Relaxed surfaces of Ba3SrGe2 (Pmc21)

Miller indices refer to the conventional cell with roughly a = 5.3 Å, b = 9.9 Å, c = 8.6 Å. A slab's termination, or an adsorbate's site, needn't be the most stable one. Unless it was free, the lattice is the bulk crystal's, which may come from another functional.

A (010) slab (12 Ba, 8 Ge and 4 Sr atoms), relaxed in r2SCAN:
24
Lattice="5.3484 0 0 0 8.5431 0 0 0 33.9414" pbc="T T F"
Ba 0 4.648 7.866
Ba 2.674 1.066 8.517
Ge 2.674 6.349 8.836
Sr 0 7.324 10.431
Ge 0 2.026 10.461
Ba 2.674 4.292 11.333
Ba 2.674 0.102 12.7
Ge 0 6.276 13.48
Sr 0 2.99 13.665
Ba 2.674 5.486 15.336
Ge 2.674 2.127 15.373
Ba 0 8.369 16.156
Ba 0 4.098 17.785
Ba 2.674 1.214 18.606
Ge 2.674 6.398 18.568
Sr 0 7.261 20.277
Ge 0 2.005 20.461
Ba 2.674 4.374 21.241
Ba 2.674 0.02 22.609
Sr 0 3.052 23.51
Ge 0 6.297 23.48
Ge 2.674 2.078 25.105
Ba 2.674 5.337 25.424
Ba 0 0.376 26.076

A (110) slab (18 Ba, 12 Ge and 6 Sr atoms), relaxed in r2SCAN:
36
Lattice="8.5431 0 0 0 11.2625 0 0 0 29.2857" pbc="T T F"
Ba 0.677 4.304 8.226
Ba 3.578 10.049 8.327
Ba 5.702 6.791 8.931
Sr 7.075 1.218 9.239
Ge 1.79 1.367 9.488
Ge 2.417 6.867 9.46
Ge 6.613 4.046 10.539
Ba 0.815 9.597 10.543
Sr 3.433 3.978 10.552
Ge 6.068 9.715 10.59
Ba 0.094 6.145 12.053
Ba 4.174 0.641 12.167
Ba 4.052 7.658 12.528
Ba 0.241 1.946 12.608
Ba 5.631 4.204 13.807
Sr 7.195 9.808 13.755
Ge 2.331 4.229 13.88
Ge 1.872 10.03 13.911
Ge 6.143 1.232 15.374
Ge 6.602 7.034 15.406
Sr 2.924 1.455 15.53
Ba 1.359 7.059 15.478
Ba 4.513 9.316 16.678
Ba 8.324 3.604 16.758
Ba 8.446 10.621 17.119
Ba 4.366 5.118 17.233
Ge 1.796 1.548 18.695
Ba 5.086 1.666 18.743
Ge 2.342 7.216 18.746
Sr 7.705 7.285 18.734
Ge 6.689 4.396 19.826
Ge 6.062 9.895 19.797
Sr 2.803 10.045 20.047
Ba 1.431 4.472 20.354
Ba 7.849 1.214 20.958
Ba 4.949 6.959 21.06

A (001) slab (12 Ba, 8 Ge and 4 Sr atoms), relaxed in r2SCAN with the first 10 atoms held:
24
Lattice="5.3484 0 0 0 9.9115 0 0 0 32.5211" pbc="T T F"
Ba 2.674 3.305 13.226
Ge 0 1.401 13.995
Ge 2.674 6.524 14.136
Sr 0 8.231 14.996
Ba 0 4.115 16.078
Ba 2.674 0.668 16.443
Ba 2.674 6.607 17.498
Ge 0 8.511 18.267
Ge 2.674 3.388 18.407
Sr 0 1.681 19.268
Ba 2.674 0.495 8.172
Ba 2.674 6.306 8.593
Ge 0 8.55 9.507
Ge 2.674 3.375 9.962
Sr 0 1.865 10.635
Ba 0 5.823 11.662
Ba 2.674 9.26 12.163
Ba 0 5.828 20.333
Ba 2.674 9.218 20.874
Ba 2.674 3.165 21.798
Ge 0 1.455 22.45
Ge 2.674 6.444 22.987
Sr 0 8.562 23.778
Ba 0 4.482 24.251

A (011) slab (12 Ba, 8 Ge and 4 Sr atoms), relaxed in r2SCAN with the first 8 atoms held:
24
Lattice="5.3484 0 0 0 13.0852 0 0 0 28.1904" pbc="T T F"
Sr 0 0.453 11.905
Ba 2.674 3.315 12.74
Ge 0 10.55 13.159
Ba 2.674 8.606 13.819
Ba 0 5.791 14.371
Ba 2.674 12.703 14.535
Ge 0 2.376 14.565
Ba 0 9.854 16.509
Ba 2.674 8.176 7.745
Ba 0 0.059 7.976
Ge 0 9.958 8.408
Ba 0 4.113 9.937
Ge 2.674 1.275 10.033
Ba 2.674 10.973 10.461
Sr 0 8.08 10.926
Ge 2.674 6.301 11.201
Ge 2.674 6.974 16.78
Ba 2.674 3.505 16.939
Sr 0 0.545 17.306
Ge 2.674 11.926 17.704
Sr 0 6.008 18.594
Ge 0 2.959 19.181
Ba 2.674 9.229 19.331
Ba 2.674 1.322 20.261

A (010) slab (6 Ba, 4 Ge and 2 Sr atoms), relaxed in RPBE with the first 6 atoms held:
12
Lattice="5.4506 0 0 0 8.7272 0 0 0 24.1489" pbc="T T F"
Sr 0 7.452 10.347
Ge 0 2.063 10.647
Ba 2.725 4.574 11.367
Ba 2.725 0.21 12.782
Ge 0 6.427 13.502
Sr 0 3.088 13.802
Ba 0 4.757 7.752
Ba 2.725 1.161 8.616
Ge 2.725 6.503 8.691
Ge 2.725 2.14 15.457
Ba 2.725 5.525 15.533
Ba 0 0.393 16.397

A (010) slab with N added as an adsorbate (6 Ba, 4 Ge, 1 N and 2 Sr atoms), relaxed in RPBE with the first 7 atoms held:
13
Lattice="5.4506 0 0 0 8.7272 0 0 0 24.1489" pbc="T T F"
Ba 0 4.757 6.502
Ba 2.725 1.161 7.366
Ge 2.725 6.503 7.441
Sr 0 7.452 9.097
Ge 0 2.063 9.397
Ba 2.725 4.574 10.117
Ba 2.725 0.21 11.532
Ge 0 6.463 12.197
Sr 0 3.319 12.585
N 2.725 0.099 14.297
Ge 2.725 2.045 14.287
Ba 2.725 6.243 14.254
Ba 0 0.268 14.919

A (010) slab with N added as an adsorbate (6 Ba, 4 Ge, 1 N and 2 Sr atoms), relaxed in RPBE with the first 7 atoms held:
13
Lattice="5.4506 0 0 0 8.7272 0 0 0 24.1489" pbc="T T F"
Ba 0 4.757 6.502
Ba 2.725 1.161 7.366
Ge 2.725 6.503 7.441
Sr 0 7.452 9.097
Ge 0 2.063 9.397
Ba 2.725 4.574 10.117
Ba 2.725 0.21 11.532
Ge 0 6.595 12.346
Sr 0 3.211 12.704
Ge 2.725 2.114 14.137
N 0 6.309 14.226
Ba 2.725 5.531 14.564
Ba 0 0.085 15.033

A (010) slab with N added as an adsorbate (6 Ba, 4 Ge, 1 N and 2 Sr atoms), relaxed in RPBE with the first 7 atoms held:
13
Lattice="5.4506 0 0 0 8.7272 0 0 0 24.1489" pbc="T T F"
Ba 0 4.757 6.502
Ba 2.725 1.161 7.366
Ge 2.725 6.503 7.441
Sr 0 7.452 9.097
Ge 0 2.063 9.397
Ba 2.725 4.574 10.117
Ba 2.725 0.21 11.532
Sr 0 3.125 12.44
Ge 0 6.557 12.387
N 2.725 3.057 12.647
Ba 2.725 5.286 14.123
Ge 2.725 2.031 14.283
Ba 0 0.015 15.063

A (010) slab (6 Ba, 4 Ge and 2 Sr atoms), relaxed in RPBE with the first 7 atoms held:
12
Lattice="5.4506 0 0 0 8.7272 0 0 0 24.1489" pbc="T T F"
Ba 0 4.757 6.502
Ba 2.725 1.161 7.366
Ge 2.725 6.503 7.441
Sr 0 7.452 9.097
Ge 0 2.063 9.397
Ba 2.725 4.574 10.117
Ba 2.725 0.21 11.532
Ge 0 6.57 12.437
Sr 0 3.27 12.523
Ge 2.725 2.24 14.135
Ba 2.725 5.575 14.375
Ba 0 0.456 15.037
